Relaxed structures from a DFT study of H2O adsorbed on Ni/Si-terminated NiSi(010) (axes b < a < c)

They can include metastable forms and reference structures, such as a clean host or a free molecule. Learned potentials proposed many of the starting structures, and made any amorphous part.

A slab (H2Ni40OSi40), relaxed in rev-vdW-DF2 with the first 32 atoms held:
83
Lattice="11.2008 0 0 -5.6004 10.3126 0 0 0 22.5" pbc="T T F"
Ni 1.742 0.04 6
Ni 7.342 0.04 6
Si -0.473 0.931 6
Si 5.128 0.931 6
Ni 1.058 2.618 6
Ni 6.659 2.618 6
Si 3.273 3.509 6
Si 8.873 3.509 6
Ni 1.742 5.196 6
Ni 7.343 5.196 6
Si -0.473 6.087 6
Si 5.128 6.087 6
Ni 1.058 7.774 6
Ni 6.659 7.774 6
Si -2.328 8.666 6
Si 3.273 8.666 6
Si 2.328 1.647 7.682
Si 7.928 1.647 7.682
Ni -1.058 2.538 7.682
Ni 4.542 2.538 7.682
Si 0.473 4.225 7.682
Si 6.073 4.225 7.682
Ni -1.742 5.117 7.682
Ni 3.858 5.117 7.682
Si -3.273 6.803 7.682
Si 2.328 6.803 7.682
Ni -1.058 7.695 7.682
Ni 4.542 7.695 7.682
Si 0.473 9.382 7.682
Si 6.073 9.382 7.682
Ni -1.742 10.273 7.682
Ni 3.858 10.273 7.682
Si 5.133 0.947 9.342
Ni 1.05 2.628 9.346
Ni 6.66 2.633 9.346
Si 3.256 3.514 9.339
Si 8.87 3.514 9.345
Ni 1.753 5.208 9.349
Ni 7.35 5.202 9.348
Si -0.453 6.097 9.348
Si -2.347 8.673 9.344
Ni 1.734 0.048 9.36
Ni 7.351 0.047 9.37
Si -0.471 0.924 9.363
Si 5.138 6.097 9.352
Ni 1.075 7.791 9.401
Ni 6.652 7.789 9.367
Si 3.283 8.682 9.361
Si 2.308 1.656 11.044
Si 7.946 1.656 11.024
Ni -1.063 2.538 11.018
Ni 4.512 2.55 11.002
Si 0.478 4.211 11.031
Si 6.069 4.215 11.032
Ni -1.711 5.107 11.012
Ni 3.888 5.111 11.022
Si -3.251 6.777 11.027
Ni -1.084 7.7 11.014
Si 0.405 9.419 11.019
Ni -1.76 10.298 11.004
Si 2.364 6.77 11.055
Ni 4.526 7.705 11.054
Si 6.071 9.384 11.074
Ni 3.889 10.288 11.09
Ni 7.273 0.118 12.549
Ni 1.025 7.821 12.497
Ni 1.736 0.093 12.612
Ni 6.659 2.643 12.563
Ni 1.079 2.678 12.604
Ni 1.741 5.22 12.587
Ni 7.377 5.193 12.563
Si -0.389 6.064 12.64
Ni 6.685 7.772 12.566
Si -2.422 8.656 12.64
Si 3.104 8.702 12.614
Si 5.138 0.947 12.678
Si -0.401 0.976 12.727
Si 3.221 3.492 12.682
Si 8.815 3.452 12.679
Si 5.255 6.025 12.661
H 4.653 7.806 14.25
O 3.992 8.562 14.34
H 4.537 9.39 14.44

A slab (H2Ni40OSi40), relaxed in rev-vdW-DF2 with the first 32 atoms held:
83
Lattice="11.2008 0 0 -5.6004 10.3126 0 0 0 22.5" pbc="T T F"
Ni 1.742 0.04 6
Ni 7.342 0.04 6
Si -0.473 0.931 6
Si 5.128 0.931 6
Ni 1.058 2.618 6
Ni 6.659 2.618 6
Si 3.273 3.509 6
Si 8.873 3.509 6
Ni 1.742 5.196 6
Ni 7.343 5.196 6
Si -0.473 6.087 6
Si 5.128 6.087 6
Ni 1.058 7.774 6
Ni 6.659 7.774 6
Si -2.328 8.666 6
Si 3.273 8.666 6
Si 2.328 1.647 7.682
Si 7.928 1.647 7.682
Ni -1.058 2.538 7.682
Ni 4.542 2.538 7.682
Si 0.473 4.225 7.682
Si 6.073 4.225 7.682
Ni -1.742 5.117 7.682
Ni 3.858 5.117 7.682
Si -3.273 6.803 7.682
Si 2.328 6.803 7.682
Ni -1.058 7.695 7.682
Ni 4.542 7.695 7.682
Si 0.473 9.382 7.682
Si 6.073 9.382 7.682
Ni -1.742 10.273 7.682
Ni 3.858 10.273 7.682
Si 5.138 0.938 9.347
Si -0.462 0.95 9.348
Ni 1.054 2.633 9.346
Ni 6.661 2.631 9.348
Si 3.25 3.509 9.341
Si 5.153 6.099 9.334
Si 3.26 8.675 9.344
Ni 1.742 0.06 9.373
Ni 7.342 0.052 9.36
Si 8.876 3.514 9.357
Ni 1.739 5.2 9.368
Ni 7.357 5.202 9.354
Si -0.465 6.079 9.359
Ni 1.049 7.784 9.35
Ni 6.664 7.789 9.36
Si -2.336 8.677 9.353
Si 7.921 1.658 11.049
Ni -1.077 2.538 11.048
Ni 4.519 2.548 10.997
Si 6.068 4.214 11.026
Ni 3.882 5.132 10.982
Si -3.253 6.776 11.047
Si 2.344 6.816 11.02
Ni -1.07 7.694 11.022
Ni 4.524 7.702 11.016
Si 0.451 9.379 11.035
Si 6.063 9.369 11.034
Ni -1.741 10.299 11.024
Ni 3.869 10.291 11.004
Si 2.305 1.688 11.089
Si 0.496 4.165 11.079
Ni -1.71 5.1 11.052
Ni 1.74 0.057 12.572
Ni 7.33 0.074 12.571
Si -0.378 0.903 12.63
Ni 6.626 2.656 12.59
Ni 1.787 5.243 12.553
Ni 7.321 5.216 12.583
Si -0.361 6.078 12.644
Ni 1.073 7.817 12.573
Ni 6.654 7.793 12.567
Si 5.193 0.912 12.655
Si 3.282 3.528 12.676
Si 8.767 3.468 12.71
Si 5.19 6.058 12.65
Si -2.413 8.634 12.65
Si 3.202 8.66 12.659
Ni 1.128 2.666 12.753
H -0.534 3.103 14.752
O 0.446 3.167 14.76
H 0.63 4.126 14.843

A slab (H2Ni40OSi40), relaxed in rev-vdW-DF2 with the first 32 atoms held:
83
Lattice="11.2008 0 0 -5.6004 10.3126 0 0 0 22.5" pbc="T T F"
Ni 1.742 0.04 6
Ni 7.342 0.04 6
Si -0.473 0.931 6
Si 5.128 0.931 6
Ni 1.058 2.618 6
Ni 6.659 2.618 6
Si 3.273 3.509 6
Si 8.873 3.509 6
Ni 1.742 5.196 6
Ni 7.343 5.196 6
Si -0.473 6.087 6
Si 5.128 6.087 6
Ni 1.058 7.774 6
Ni 6.659 7.774 6
Si -2.328 8.666 6
Si 3.273 8.666 6
Si 2.328 1.647 7.682
Si 7.928 1.647 7.682
Ni -1.058 2.538 7.682
Ni 4.542 2.538 7.682
Si 0.473 4.225 7.682
Si 6.073 4.225 7.682
Ni -1.742 5.117 7.682
Ni 3.858 5.117 7.682
Si -3.273 6.803 7.682
Si 2.328 6.803 7.682
Ni -1.058 7.695 7.682
Ni 4.542 7.695 7.682
Si 0.473 9.382 7.682
Si 6.073 9.382 7.682
Ni -1.742 10.273 7.682
Ni 3.858 10.273 7.682
Si 5.155 0.94 9.338
Si 3.271 3.526 9.342
Ni 1.744 5.208 9.348
Ni 7.354 5.202 9.345
Si -0.462 6.094 9.339
Si 5.143 6.099 9.343
Ni 1.058 7.785 9.349
Si -2.347 8.67 9.346
Ni 7.357 0.048 9.364
Ni 1.727 0.051 9.401
Si -0.482 0.949 9.361
Ni 1.051 2.629 9.372
Ni 6.672 2.631 9.361
Si 8.876 3.497 9.367
Ni 6.648 7.79 9.352
Si 3.272 8.671 9.358
Si 2.402 1.687 11.013
Ni 4.56 2.563 10.998
Si 0.454 4.23 11.026
Si 6.086 4.243 11.037
Ni -1.735 5.119 11.007
Ni 3.888 5.137 11.007
Si -3.275 6.791 11.032
Si 2.322 6.794 11.041
Ni -1.087 7.679 11.005
Ni 4.509 7.692 11.046
Si 0.45 9.358 11.025
Ni -1.712 10.278 10.995
Si 7.919 1.636 11.077
Ni -1.093 2.547 11.11
Si 6.045 9.344 11.063
Ni 3.876 10.284 11.059
Ni 1.806 0.083 12.493
Ni 7.3 0.043 12.581
Si 5.197 0.918 12.644
Si -0.275 0.961 12.589
Ni 1.143 2.696 12.555
Ni 6.641 2.672 12.598
Ni 1.739 5.213 12.566
Ni 7.325 5.254 12.605
Ni 1.002 7.774 12.566
Ni 6.674 7.799 12.595
Si 3.275 3.525 12.688
Si 8.77 3.537 12.698
Si -0.422 6.026 12.679
Si 5.187 6.075 12.686
Si -2.393 8.633 12.651
Si 3.112 8.605 12.664
H 3.778 10.296 14.194
O 10.153 0.625 14.341
H 10.82 0.17 14.901

A slab (H2Ni40OSi40), relaxed in rev-vdW-DF2 with the first 32 atoms held:
83
Lattice="11.2008 0 0 -5.6004 10.3126 0 0 0 22.5" pbc="T T F"
Ni 1.742 0.04 6
Ni 7.342 0.04 6
Si -0.473 0.931 6
Si 5.128 0.931 6
Ni 1.058 2.618 6
Ni 6.659 2.618 6
Si 3.273 3.509 6
Si 8.873 3.509 6
Ni 1.742 5.196 6
Ni 7.343 5.196 6
Si -0.473 6.087 6
Si 5.128 6.087 6
Ni 1.058 7.774 6
Ni 6.659 7.774 6
Si -2.328 8.666 6
Si 3.273 8.666 6
Si 2.328 1.647 7.682
Si 7.928 1.647 7.682
Ni -1.058 2.538 7.682
Ni 4.542 2.538 7.682
Si 0.473 4.225 7.682
Si 6.073 4.225 7.682
Ni -1.742 5.117 7.682
Ni 3.858 5.117 7.682
Si -3.273 6.803 7.682
Si 2.328 6.803 7.682
Ni -1.058 7.695 7.682
Ni 4.542 7.695 7.682
Si 0.473 9.382 7.682
Si 6.073 9.382 7.682
Ni -1.742 10.273 7.682
Ni 3.858 10.273 7.682
Si 5.139 0.936 9.346
Si -0.463 0.952 9.35
Ni 1.054 2.633 9.348
Si 3.252 3.511 9.342
Si 5.151 6.098 9.336
Si 3.261 8.672 9.345
Ni 7.342 0.049 9.357
Ni 1.743 0.059 9.372
Ni 6.662 2.63 9.35
Si 8.879 3.512 9.361
Ni 1.74 5.201 9.366
Ni 7.356 5.202 9.355
Si -0.462 6.084 9.355
Ni 1.051 7.786 9.352
Ni 6.662 7.789 9.356
Si -2.334 8.675 9.355
Si 7.92 1.645 11.045
Ni 4.524 2.547 10.996
Si 6.064 4.22 11.027
Ni -1.71 5.113 11.042
Ni 3.878 5.132 10.988
Si -3.257 6.787 11.044
Si 2.339 6.812 11.027
Ni -1.071 7.693 11.029
Ni 4.523 7.701 11.018
Si 0.453 9.378 11.039
Si 6.066 9.365 11.032
Ni -1.737 10.295 11.024
Ni 3.871 10.286 11.005
Si 2.313 1.684 11.083
Ni -1.076 2.539 11.064
Si 0.495 4.172 11.078
Ni 1.745 0.057 12.571
Ni 7.33 0.073 12.578
Si -0.372 0.895 12.629
Ni 6.63 2.656 12.584
Ni 1.782 5.238 12.564
Ni 7.319 5.226 12.58
Ni 1.072 7.816 12.578
Ni 6.656 7.797 12.574
Si 5.19 0.914 12.664
Ni 1.121 2.656 12.733
Si 3.279 3.518 12.677
Si 8.759 3.488 12.673
Si -0.364 6.075 12.657
Si 5.186 6.065 12.656
Si -2.408 8.634 12.661
Si 3.201 8.658 12.663
H 0.34 4.138 14.719
O 0.458 3.166 14.796
H 1.239 3.052 15.371
